Relaxed structures from a DFT study of an adlayer of MoCp on Mo(321)

They can include metastable forms and reference structures, such as a clean host or a free molecule. Learned potentials proposed many of the starting structures, and made any amorphous part.

A slab (C40H40Mo107), relaxed in rev-vdW-DF2 with the first 45 atoms held:
187
Lattice="13.6343 0 0 -5.9991 12.2436 0 0 0 27.5" pbc="T T F"
Mo 0 0 6
Mo 2.363 1.36 6
Mo 4.727 2.721 6
Mo 7.09 4.081 6
Mo 9.453 5.442 6
Mo -1.818 6.802 6
Mo 0.545 8.162 6
Mo 2.909 9.523 6
Mo 5.272 10.883 6
Mo 9.271 0.291 6.841
Mo 11.635 1.652 6.841
Mo 0.364 3.012 6.841
Mo 2.727 4.373 6.841
Mo 5.09 5.733 6.841
Mo 7.453 7.093 6.841
Mo -3.818 8.454 6.841
Mo -1.454 9.814 6.841
Mo 0.909 11.175 6.841
Mo 4.908 0.583 7.683
Mo 7.272 1.943 7.683
Mo 9.635 3.304 7.683
Mo -1.636 4.664 7.683
Mo 0.727 6.025 7.683
Mo 3.09 7.385 7.683
Mo 5.454 8.745 7.683
Mo 7.817 10.106 7.683
Mo -3.454 11.466 7.683
Mo 0.545 0.875 8.525
Mo 2.909 2.235 8.525
Mo 5.272 3.595 8.525
Mo 7.635 4.956 8.525
Mo 9.998 6.316 8.525
Mo -1.272 7.677 8.525
Mo 1.091 9.037 8.525
Mo 3.454 10.397 8.525
Mo 5.817 11.758 8.525
Mo 9.817 1.166 9.366
Mo 12.18 2.526 9.366
Mo 0.909 3.887 9.366
Mo 3.272 5.247 9.366
Mo 5.636 6.608 9.366
Mo 7.999 7.968 9.366
Mo -3.272 9.328 9.366
Mo -0.909 10.689 9.366
Mo 1.454 12.049 9.366
Mo 3.077 0.113 10.2
Mo 5.445 1.459 10.2
Mo 7.823 2.834 10.214
Mo 10.19 4.184 10.213
Mo -1.085 5.545 10.188
Mo 1.272 6.9 10.215
Mo 3.621 8.259 10.191
Mo 5.991 9.629 10.214
Mo -5.284 10.992 10.206
Mo 5.822 4.497 11.031
Mo -0.711 8.591 11.042
Mo 4.028 11.307 11.045
Mo 12.377 0.433 11.082
Mo 1.106 1.785 11.082
Mo 3.46 3.143 11.092
Mo 8.177 5.854 11.082
Mo -3.066 7.203 11.055
Mo 1.664 9.945 11.054
Mo 8.028 0.687 11.906
Mo 10.383 2.074 11.908
Mo -0.871 3.417 11.913
Mo 1.464 4.778 11.883
Mo 3.829 6.153 11.925
Mo 6.167 7.511 11.884
Mo 8.542 8.834 11.877
Mo -2.729 10.224 11.873
Mo -0.338 11.604 11.856
Mo 6.027 2.367 12.704
Mo 8.411 3.719 12.75
Mo 10.749 5.066 12.725
Mo -0.539 6.38 12.733
Mo 1.79 7.785 12.749
Mo 4.154 9.136 12.709
Mo -4.777 11.86 12.738
Mo 3.635 0.952 12.755
Mo 6.549 10.492 12.81
Mo 8.765 6.718 13.476
Mo -2.501 8.001 13.496
Mo -0.185 9.423 13.462
Mo 12.894 1.289 13.649
Mo 1.687 2.667 13.648
Mo 4.056 4.001 13.583
Mo 6.339 5.361 13.573
Mo 2.234 10.733 13.575
Mo 4.61 12.159 13.582
Mo -2.204 11.037 14.223
Mo 6.185 0.2 14.302
Mo 8.509 1.563 14.335
Mo 10.984 2.909 14.301
Mo 6.66 8.415 14.293
Mo -4.504 9.685 14.259
Mo -0.348 4.431 14.396
Mo 1.962 5.647 14.361
Mo 4.253 7.165 14.355
Mo 4.384 1.717 15.149
Mo 6.555 3.163 15.1
Mo 1.686 0.361 15.201
H 1.533 9.62 15.221
H 6.424 6.218 15.261
Mo -0.376 7.348 15.253
Mo 4.584 10.143 15.258
H 9.281 5.544 15.453
H 1.812 3.461 15.642
C 7.038 5.277 15.805
H 2.773 7.415 15.815
C 2.503 9.679 15.804
Mo 7.257 10.576 15.829
H 9.366 8.331 15.929
Mo 10.566 0.953 15.965
H -0.537 2.28 16.043
C 1.691 2.404 16.039
C 3.298 8.467 16.013
H -2.454 9.59 16.04
C 8.426 5.573 16.154
H 0.562 12.063 16.326
C 0.416 1.87 16.377
C -1.748 8.867 16.466
H 6.856 7.647 16.582
C 8.698 8.973 16.555
H 11.149 3.937 16.746
H 0.108 10.076 16.657
C 5.769 0.441 16.829
C 2.683 1.66 16.795
H 8.585 3.239 16.823
Mo 1.099 5.906 16.777
H -3.021 7.036 16.761
C -2.056 7.526 16.818
C -0.392 9.124 16.767
C 2.864 10.625 16.811
H 7.04 2.255 16.879
C 7.348 8.58 16.885
H 2.414 11.599 16.945
H 3.44 3.984 16.992
C 6.037 1.843 17.128
H 3.662 2.047 17.14
C 10.763 2.981 17.122
C 6.35 5.145 17.087
C 4.144 8.747 17.145
C 9.383 2.599 17.18
H 5.278 5.006 17.181
C 0.601 0.797 17.286
C 8.542 5.594 17.542
C -0.912 6.995 17.534
C 0.133 8.007 17.511
C -4.545 9.997 17.469
H -3.573 10.469 17.488
C 1.983 0.682 17.569
C 2.791 4.55 17.647
H 4.873 8.057 17.554
C 3.893 10.054 17.608
H 13.421 0.25 17.742
H 3.963 6.438 17.829
C 11.487 2.044 17.925
C 9.276 1.419 17.967
C 6.927 9.418 17.961
C -0.915 12.151 17.968
C 7.27 5.318 18.118
H 9.467 5.706 18.11
C 3.086 5.867 18.093
H -1.254 11.125 18.088
H 8.347 0.92 18.232
H 12.534 2.12 18.181
H -1.015 6.146 18.211
H 0.966 8.151 18.191
H 2.452 0.034 18.298
H 1.111 3.158 18.255
C 1.582 4.13 18.301
C 8.005 10.262 18.318
C 10.578 1.08 18.425
C 5.513 2.116 18.429
H 4.392 10.556 18.43
H 6.02 9.332 18.541
C 4.929 0.935 18.914
H 5.547 3.078 18.935
C 2.095 6.251 19.027
H 10.833 0.258 19.088
C 1.168 5.19 19.146
H 7.983 10.996 19.121
H 7.065 5.232 19.185
H 2.058 7.203 19.552
H 0.278 5.186 19.773
H 4.406 0.839 19.866

A slab (C45H45Mo108), relaxed in rev-vdW-DF2 with the first 45 atoms held:
198
Lattice="13.6343 0 0 -5.9991 12.2436 0 0 0 27.5" pbc="T T F"
Mo 0 0 6
Mo 2.363 1.36 6
Mo 4.727 2.721 6
Mo 7.09 4.081 6
Mo 9.453 5.442 6
Mo -1.818 6.802 6
Mo 0.545 8.162 6
Mo 2.909 9.523 6
Mo 5.272 10.883 6
Mo 9.271 0.291 6.841
Mo 11.635 1.652 6.841
Mo 0.364 3.012 6.841
Mo 2.727 4.373 6.841
Mo 5.09 5.733 6.841
Mo 7.453 7.093 6.841
Mo -3.818 8.454 6.841
Mo -1.454 9.814 6.841
Mo 0.909 11.175 6.841
Mo 4.908 0.583 7.683
Mo 7.272 1.943 7.683
Mo 9.635 3.304 7.683
Mo -1.636 4.664 7.683
Mo 0.727 6.025 7.683
Mo 3.09 7.385 7.683
Mo 5.454 8.745 7.683
Mo 7.817 10.106 7.683
Mo -3.454 11.466 7.683
Mo 0.545 0.875 8.525
Mo 2.909 2.235 8.525
Mo 5.272 3.595 8.525
Mo 7.635 4.956 8.525
Mo 9.998 6.316 8.525
Mo -1.272 7.677 8.525
Mo 1.091 9.037 8.525
Mo 3.454 10.397 8.525
Mo 5.817 11.758 8.525
Mo 9.817 1.166 9.366
Mo 12.18 2.526 9.366
Mo 0.909 3.887 9.366
Mo 3.272 5.247 9.366
Mo 5.636 6.608 9.366
Mo 7.999 7.968 9.366
Mo -3.272 9.328 9.366
Mo -0.909 10.689 9.366
Mo 1.454 12.049 9.366
Mo 3.086 0.109 10.22
Mo 5.455 1.456 10.2
Mo 7.83 2.82 10.2
Mo 10.189 4.175 10.214
Mo -1.078 5.527 10.194
Mo 1.281 6.91 10.198
Mo 3.625 8.278 10.189
Mo 5.995 9.627 10.208
Mo -5.287 10.997 10.217
Mo 3.453 3.11 11.01
Mo 5.857 4.505 11.034
Mo 8.207 5.853 11.032
Mo -3.069 7.194 11.003
Mo -0.697 8.585 11.017
Mo 12.374 0.415 11.077
Mo 1.086 1.759 11.094
Mo 1.646 9.949 11.114
Mo 3.997 11.297 11.109
Mo 6.189 7.504 11.849
Mo 8.036 0.699 11.921
Mo 10.399 2.07 11.884
Mo -0.895 3.424 11.892
Mo 1.496 4.748 11.926
Mo 3.818 6.168 11.907
Mo 8.555 8.864 11.894
Mo -2.734 10.244 11.868
Mo -0.36 11.582 11.899
Mo 6.002 2.339 12.653
Mo 8.404 3.726 12.742
Mo -0.508 6.423 12.68
Mo 1.861 7.75 12.706
Mo 6.517 10.488 12.75
Mo 3.629 0.988 12.782
Mo 10.762 5.064 12.812
Mo 4.196 9.115 12.755
Mo -4.73 11.858 12.795
Mo 4.087 4.019 13.416
Mo -2.532 8.102 13.412
Mo 6.389 5.354 13.529
Mo 8.761 6.688 13.478
Mo 12.906 1.222 13.642
Mo 1.712 2.647 13.572
Mo 4.578 12.146 13.574
Mo -0.181 9.335 13.664
Mo 2.092 10.829 13.858
H 1.673 8.988 14.168
Mo 6.128 0.275 14.297
Mo 8.592 1.659 14.258
Mo 10.958 2.852 14.341
Mo 4.388 7.021 14.33
Mo 6.72 8.293 14.321
Mo -2.153 10.934 14.275
Mo -0.375 4.178 14.37
Mo -4.553 9.645 14.38
Mo 1.933 5.602 14.489
H 7.851 0.105 15.032
Mo 6.402 3.219 15.087
Mo -1.081 6.645 15.096
Mo 4.445 9.953 15.219
Mo 7.009 11.18 15.257
H 9.181 4.356 15.624
Mo 9.888 7.484 15.631
H 1.631 0.787 15.748
Mo 3.216 3.639 15.68
C -0.086 8.44 15.656
H 1.87 7.361 15.844
H 5.232 1.406 15.876
H 0.853 2.735 15.884
H 11.196 1.911 16.001
H 7.137 5.992 16.037
C 2.529 10.595 16.127
H -2.852 12.032 16.064
C 8.271 4.068 16.155
C 0.794 7.38 16.174
C 0.899 0.246 16.343
H 9.841 0.196 16.282
Mo -0.071 10.632 16.271
C 7.162 4.948 16.354
C 5.252 0.431 16.488
H -2.15 8.939 16.508
C -1.923 11.842 16.636
C -0.372 0.783 16.748
Mo -1.034 2.803 16.674
C -1.118 8.603 16.696
Mo 6.178 8.943 16.702
C 7.989 2.834 16.824
H 0.953 5.257 16.762
H 4.809 6.241 16.799
H -4.071 10.505 16.771
C -4.956 11.141 16.778
C 3.357 11.592 16.781
H 8.671 1.986 16.923
C 1.327 3.077 16.896
C 1.666 4.481 17.015
H 8.55 8.399 17.108
C 6.221 4.264 17.182
H 1.599 8.862 17.248
C 1.868 9.907 17.246
C 6.601 11.965 17.422
C 6.729 2.983 17.469
H 10.072 4.136 17.489
H 9.266 5.841 17.504
C 5.119 7.018 17.498
H 3.313 8.331 17.499
C 7.45 10.797 17.468
C 6.134 0.132 17.596
C 2.372 2.351 17.582
H 5.319 4.661 17.614
C 0.432 7.17 17.582
H 2.462 1.277 17.69
H 7.133 0.512 17.764
C 2.829 4.594 17.842
C 4.32 8.149 17.84
C 9.323 8.059 17.845
C 10.981 3.757 17.923
C -0.709 7.872 17.879
C -1.781 11.114 17.862
H 5.619 12.005 17.875
H -1.342 5.567 18.03
H 6.23 2.263 18.099
C 9.577 6.68 18.128
C 3.249 3.281 18.176
C -1.482 4.513 18.225
H 3.269 5.525 18.192
C 3.213 11.494 18.201
H 7.137 6.375 18.282
H 0.986 6.565 18.299
C 6.308 7.07 18.281
H 7.43 10.03 18.256
H -2.463 10.365 18.254
H 10.424 1.639 18.407
C 11.161 2.432 18.441
C -0.539 11.436 18.44
C 2.323 10.482 18.479
H 4.119 3.018 18.775
H -1.26 7.86 18.819
C 5.031 8.899 18.824
C -0.591 3.651 18.917
C -3.99 8.799 19.023
H 3.706 12.115 18.951
C 12.441 2.378 19.056
C 6.242 8.215 19.101
H -4.137 9.866 19.178
H 0.406 3.91 19.267
H 4.691 9.819 19.285
H -0.142 10.986 19.345
C 10.073 6.588 19.438
H -0.729 1.505 19.507
H 2.059 10.101 19.467
H 7.025 8.521 19.793
H 10.367 5.673 19.947
C -3.536 7.892 19.99
H -3.2 8.15 20.994

A slab (C45H45Mo108), relaxed in rev-vdW-DF2 with the first 45 atoms held:
198
Lattice="13.6343 0 0 -5.9991 12.2436 0 0 0 27.5" pbc="T T F"
Mo 0 0 6
Mo 2.363 1.36 6
Mo 4.727 2.721 6
Mo 7.09 4.081 6
Mo 9.453 5.442 6
Mo -1.818 6.802 6
Mo 0.545 8.162 6
Mo 2.909 9.523 6
Mo 5.272 10.883 6
Mo 9.271 0.291 6.841
Mo 11.635 1.652 6.841
Mo 0.364 3.012 6.841
Mo 2.727 4.373 6.841
Mo 5.09 5.733 6.841
Mo 7.453 7.093 6.841
Mo -3.818 8.454 6.841
Mo -1.454 9.814 6.841
Mo 0.909 11.175 6.841
Mo 4.908 0.583 7.683
Mo 7.272 1.943 7.683
Mo 9.635 3.304 7.683
Mo -1.636 4.664 7.683
Mo 0.727 6.025 7.683
Mo 3.09 7.385 7.683
Mo 5.454 8.745 7.683
Mo 7.817 10.106 7.683
Mo -3.454 11.466 7.683
Mo 0.545 0.875 8.525
Mo 2.909 2.235 8.525
Mo 5.272 3.595 8.525
Mo 7.635 4.956 8.525
Mo 9.998 6.316 8.525
Mo -1.272 7.677 8.525
Mo 1.091 9.037 8.525
Mo 3.454 10.397 8.525
Mo 5.817 11.758 8.525
Mo 9.817 1.166 9.366
Mo 12.18 2.526 9.366
Mo 0.909 3.887 9.366
Mo 3.272 5.247 9.366
Mo 5.636 6.608 9.366
Mo 7.999 7.968 9.366
Mo -3.272 9.328 9.366
Mo -0.909 10.689 9.366
Mo 1.454 12.049 9.366
Mo 3.085 0.113 10.2
Mo 5.448 1.452 10.213
Mo 7.814 2.833 10.194
Mo 10.172 4.202 10.21
Mo -1.085 5.55 10.19
Mo 1.277 6.908 10.202
Mo 3.639 8.261 10.218
Mo 6.01 9.616 10.201
Mo -5.279 10.998 10.211
Mo 12.381 0.43 11.024
Mo -3.091 7.214 11.043
Mo -0.716 8.589 11.038
Mo 4.026 11.282 11.01
Mo 1.108 1.773 11.11
Mo 3.462 3.141 11.078
Mo 5.822 4.502 11.064
Mo 8.168 5.848 11.084
Mo 1.651 9.939 11.056
Mo 10.362 2.07 11.836
Mo 8.013 0.693 11.888
Mo -0.905 3.446 11.876
Mo 1.47 4.763 11.915
Mo 3.85 6.125 11.89
Mo 6.201 7.508 11.911
Mo 8.551 8.864 11.926
Mo -2.737 10.241 11.88
Mo -0.348 11.566 11.904
Mo 5.993 2.314 12.673
Mo 8.365 3.726 12.746
Mo 10.742 5.053 12.731
Mo -0.564 6.456 12.713
Mo 1.854 7.754 12.702
Mo 4.218 9.112 12.735
Mo 6.562 10.517 12.733
Mo 3.652 0.963 12.788
Mo -4.726 11.887 12.76
Mo 4.62 12.191 13.449
Mo 8.724 6.702 13.539
Mo -2.581 8.139 13.515
Mo 2.244 10.774 13.511
Mo 1.673 2.689 13.608
Mo 3.975 4.018 13.583
Mo -0.161 9.361 13.576
Mo 12.928 1.26 13.675
Mo 6.355 5.3 13.668
Mo 10.904 2.834 14.238
Mo 8.55 1.586 14.316
Mo -0.344 4.307 14.344
Mo 1.976 5.751 14.301
Mo 4.389 6.985 14.307
Mo -2.246 11.021 14.278
Mo -4.587 9.789 14.421
Mo 6.346 0.129 14.45
Mo 6.823 8.391 14.485
H 3.901 10.528 14.471
Mo 4.359 1.619 15.139
Mo 6.419 3.024 15.088
H 1.062 9.341 15.105
H -0.54 10.767 15.091
H 9.271 5.962 15.187
Mo -0.844 6.828 15.17
Mo 6.408 10.968 15.267
H 0.841 3.262 15.407
H -2.371 8.024 15.44
H 3.59 8.562 15.419
H 10.123 4.257 15.509
H 7.27 5.822 15.681
C 0.307 8.666 15.741
C 13.127 0.699 15.776
Mo 3.364 11.893 15.787
H 2.037 7.235 15.891
Mo 9.548 7.579 15.934
C 6.633 4.944 16.109
H -4.514 11.956 16.069
C 4.347 8.396 16.246
C 10.969 4.112 16.252
C -1.499 5.001 16.28
C 1.005 7.482 16.264
C 5.473 9.328 16.441
C -5.556 12.018 16.402
H 10.944 1.048 16.455
Mo -0.806 2.874 16.46
H 4.416 5.1 16.496
H -1.484 9.657 16.646
C 11.981 0.74 16.724
H 8.521 3.902 16.715
Mo 6.264 7.224 16.749
H 2.895 1.484 16.837
Mo -0.919 11.51 16.779
C 7.453 3.993 16.884
C 5.414 5.217 16.939
C -0.372 9.328 16.876
C 1.253 11.691 16.857
H 2.446 3.949 16.979
H 1.995 9.557 17.092
H 7.54 1.652 17.24
C 7.934 0.645 17.324
C 2.145 10.614 17.261
C 3.584 0.85 17.433
H 1.146 1.61 17.412
C 10.816 3.475 17.529
C 4.079 7.686 17.466
C -0.92 4.772 17.601
H 3.324 6.919 17.61
H 8.316 9.61 17.643
C 0.719 7.446 17.687
C 8.153 7.359 17.711
H 5.299 2.257 17.811
H 10.033 2.767 17.785
C 8.802 8.662 17.794
C 5.849 9.1 17.833
C 7.613 11.75 17.752
C 12.362 0.044 17.931
C 1.951 3.626 17.898
H 9.112 5.344 17.936
C 9.224 6.42 17.924
H -3.654 11.281 17.921
C 9.104 0.288 18.047
C 4.838 1.287 17.973
C 1 2.524 17.984
H -0.013 5.212 17.986
C -3.45 8.497 18.04
C -0.122 8.491 18.023
C 3.227 11.118 18.02
C -3.185 7.104 18.117
H -2.717 9.285 18.145
C -2.766 11.868 18.09
C 6.871 3.937 18.207
C 5.693 4.642 18.256
H -2.216 6.652 18.3
C -1.761 3.891 18.357
H 1.126 6.719 18.389
C 5.002 8.12 18.442
H 6.612 9.627 18.383
H 4.017 10.527 18.471
H -5.469 11.257 18.548
H 9.779 0.972 18.556
H 5.764 12.203 18.836
C 5.282 0.297 18.903
H 7.302 3.379 19.043
H -0.514 8.664 19.026
C -1.709 11.537 18.992
H 4.995 4.657 19.093
C 2.089 4.186 19.152
H 6.222 0.315 19.448
C 0.666 2.415 19.395
H -1.572 3.561 19.373
H 2.705 5.049 19.41
H 5.079 7.748 19.463
H -1.671 10.665 19.64
H 0.029 1.642 19.822
C 1.289 3.435 20.085
H 1.208 3.633 21.153

A slab (C45H45Mo108), relaxed in rev-vdW-DF2 with the first 45 atoms held:
198
Lattice="13.6343 0 0 -5.9991 12.2436 0 0 0 27.5" pbc="T T F"
Mo 0 0 6
Mo 2.363 1.36 6
Mo 4.727 2.721 6
Mo 7.09 4.081 6
Mo 9.453 5.442 6
Mo -1.818 6.802 6
Mo 0.545 8.162 6
Mo 2.909 9.523 6
Mo 5.272 10.883 6
Mo 9.271 0.291 6.841
Mo 11.635 1.652 6.841
Mo 0.364 3.012 6.841
Mo 2.727 4.373 6.841
Mo 5.09 5.733 6.841
Mo 7.453 7.093 6.841
Mo -3.818 8.454 6.841
Mo -1.454 9.814 6.841
Mo 0.909 11.175 6.841
Mo 4.908 0.583 7.683
Mo 7.272 1.943 7.683
Mo 9.635 3.304 7.683
Mo -1.636 4.664 7.683
Mo 0.727 6.025 7.683
Mo 3.09 7.385 7.683
Mo 5.454 8.745 7.683
Mo 7.817 10.106 7.683
Mo -3.454 11.466 7.683
Mo 0.545 0.875 8.525
Mo 2.909 2.235 8.525
Mo 5.272 3.595 8.525
Mo 7.635 4.956 8.525
Mo 9.998 6.316 8.525
Mo -1.272 7.677 8.525
Mo 1.091 9.037 8.525
Mo 3.454 10.397 8.525
Mo 5.817 11.758 8.525
Mo 9.817 1.166 9.366
Mo 12.18 2.526 9.366
Mo 0.909 3.887 9.366
Mo 3.272 5.247 9.366
Mo 5.636 6.608 9.366
Mo 7.999 7.968 9.366
Mo -3.272 9.328 9.366
Mo -0.909 10.689 9.366
Mo 1.454 12.049 9.366
Mo 3.093 0.103 10.213
Mo 5.455 1.458 10.196
Mo 7.818 2.832 10.196
Mo 10.182 4.184 10.213
Mo -1.09 5.539 10.196
Mo 1.274 6.913 10.196
Mo 3.638 8.265 10.213
Mo 6 9.62 10.196
Mo -5.27 10.994 10.196
Mo 3.465 3.105 11.021
Mo -3.08 7.186 11.021
Mo 4.01 11.268 11.021
Mo 12.382 0.422 11.058
Mo 1.096 1.76 11.069
Mo 5.837 4.503 11.058
Mo 8.185 5.841 11.069
Mo -0.707 8.584 11.058
Mo 1.641 9.922 11.069
Mo 8.046 0.69 11.902
Mo 10.359 2.093 11.884
Mo -0.917 3.425 11.876
Mo 1.502 4.771 11.902
Mo 3.815 6.174 11.884
Mo 6.173 7.506 11.876
Mo 8.592 8.852 11.902
Mo -2.729 10.255 11.884
Mo -0.372 11.587 11.876
Mo 6.049 2.336 12.684
Mo 8.399 3.678 12.721
Mo -0.496 6.418 12.684
Mo 1.855 7.759 12.72
Mo 6.594 10.499 12.684
Mo -4.689 11.841 12.72
Mo 3.672 1.007 12.839
Mo 10.762 5.088 12.839
Mo 4.218 9.169 12.839
Mo 1.636 2.604 13.496
Mo 4.032 4.061 13.464
Mo 8.726 6.685 13.496
Mo -2.513 8.142 13.464
Mo 2.181 10.766 13.496
Mo 4.577 12.223 13.464
Mo 12.923 1.215 13.72
Mo 6.378 5.297 13.72
Mo -0.166 9.378 13.72
Mo 6.148 0.166 14.321
Mo 10.915 2.819 14.315
Mo -0.397 4.247 14.321
Mo 4.371 6.9 14.315
Mo 6.692 8.328 14.322
Mo -2.174 10.982 14.315
Mo 8.53 1.419 14.528
Mo 1.986 5.501 14.528
Mo -4.559 9.582 14.528
H 0.652 1.037 15.127
Mo 5.808 2.743 15.112
H 7.741 5.118 15.128
Mo -0.736 6.823 15.112
H 1.197 9.199 15.127
Mo 6.354 10.905 15.112
Mo 3.068 3.19 15.524
Mo -3.476 7.271 15.524
Mo 3.614 11.35 15.523
C -0.084 0.381 15.796
C 7.006 4.462 15.796
C 0.462 8.542 15.795
H 0.649 2.732 15.97
H 8.74 3.078 15.983
H 7.739 6.813 15.971
H 2.196 7.159 15.982
H 1.198 10.891 15.974
H -4.349 11.241 15.983
H 2.902 0.727 16.235
H 9.99 4.809 16.241
H 3.445 8.892 16.241
C 7.696 3.305 16.338
C 1.152 7.386 16.338
C -5.392 11.467 16.338
H 7.823 1.238 16.577
H 11.661 1.281 16.563
Mo -1.242 3.095 16.57
H 1.275 5.32 16.576
H 5.117 5.363 16.563
Mo 5.847 7.178 16.57
H -1.427 9.442 16.564
H 8.366 9.402 16.576
Mo -0.696 11.257 16.569
C 8.346 0.307 16.866
C 12.737 0.933 16.874
C 1.799 4.39 16.865
C 6.193 5.014 16.875
C 8.889 8.472 16.865
C -0.352 9.093 16.874
C 3.638 0.44 16.991
C 1.028 3.153 16.984
C 10.726 4.521 16.995
C 8.118 7.235 16.985
C 4.182 8.604 16.996
C 1.575 11.314 16.987
H 5.059 2.206 17.06
H -1.485 6.285 17.064
H 5.604 10.368 17.065
C 4.862 1.144 17.287
C -1.685 5.225 17.293
C 5.405 9.307 17.293
C 7.31 3.202 17.74
C 0.767 7.282 17.74
C 7.856 11.364 17.74
C 9.437 0.196 17.794
C 2.891 4.279 17.791
C -3.653 8.36 17.792
C 10.583 3.461 17.941
C 4.039 7.544 17.941
C -2.505 11.626 17.938
C 12.924 0.095 18.03
H 10.18 0.957 18
C 1.662 2.355 17.988
H 9.73 2.804 18.019
C 6.379 4.176 18.03
H 3.633 5.04 17.998
C 8.751 6.438 17.99
H 3.185 6.887 18.02
C -0.165 8.256 18.03
H -2.911 9.121 17.999
C 2.205 10.519 17.995
H -3.359 10.969 18.017
H 1.357 1.355 18.28
H 8.445 5.438 18.281
H 1.898 9.52 18.289
C 5.457 0.474 18.409
H 7.665 2.446 18.438
C -1.088 4.553 18.413
H 1.123 6.527 18.438
C 6.002 8.635 18.413
H 8.211 10.608 18.438
C 2.764 3.052 18.488
C 9.853 7.135 18.49
C 3.308 11.216 18.495
C 11.712 3.485 18.814
C 5.168 7.568 18.814
C -1.377 11.651 18.811
H 6.412 0.723 18.862
H -0.133 4.801 18.866
H 6.957 8.883 18.866
H 12.402 0.207 18.982
H 5.857 4.289 18.982
H -0.686 8.368 18.982
H 3.457 2.682 19.243
H -3.089 6.764 19.246
H 3.998 10.847 19.252
H 11.929 2.776 19.609
H 5.385 6.858 19.609
H -1.16 10.943 19.608
